Relaxed structures: P4/nmm WO3(001) on P4/nmm SrTiN2(001)

1 cell of WO3(001) on 2 of SrTiN2(001), with [010] along [110]; the film is strained by +3.4% and +3.4% in the plane and −4.6% along its normal. The learned potential PET-MAD placed the film on the substrate, for up to three pairs of terminations. DFT then relaxed up to 6 Å on each side of the interface, with the rest of the substrate held and the rest of the film rigid, and the same atoms of each slab alone.

The strained slab of P4/nmm WO3(001) alone (36 O and 12 W atoms), relaxed in r2SCAN+rVV10:
48
Lattice="3.877 3.877 0 -3.877 3.877 0 0 0 35.84" pbc="T T F"
O -0.028 4.634 6.723
O 2.037 4.76 8.427
W 0.181 4.899 8.391
O 0.038 6.754 8.365
O 0.03 2.746 8.528
O -1.967 4.75 8.467
W 0.14 0.97 8.673
O 0.059 0.801 10.439
O -0.013 4.786 10.467
W -0.225 1.104 12.266
O -0.08 2.87 12.337
O 1.881 4.846 12.347
O -1.995 4.827 12.376
W -0.226 4.979 12.359
O -0.1 6.745 12.383
O -0.023 0.895 14.22
O 0.005 4.755 14.239
W -0.225 1.104 16.004
O -0.08 2.87 16.075
O -1.995 4.827 16.114
O 1.881 4.846 16.085
O -0.1 6.745 16.121
W -0.248 4.996 16.188
O -0.023 0.895 17.958
O 0.005 4.755 17.978
W -0.225 1.104 19.742
O -0.08 2.87 19.813
O 1.881 4.846 19.823
O -1.995 4.827 19.852
W -0.248 4.996 19.926
O -0.1 6.745 19.86
O -0.023 0.895 21.696
O 0.005 4.755 21.716
W -0.225 1.104 23.481
O -0.08 2.87 23.551
O -1.995 4.827 23.59
O 1.881 4.846 23.561
O -0.1 6.745 23.598
W -0.248 4.996 23.664
O -0.02 0.903 25.425
O 0.079 4.67 25.462
W -0.102 4.854 27.227
O -1.878 4.771 27.38
O -0.014 6.63 27.38
W -0.154 1.029 27.5
O -0.029 2.886 27.533
O 1.864 4.772 27.537
O 0.115 0.765 29.164
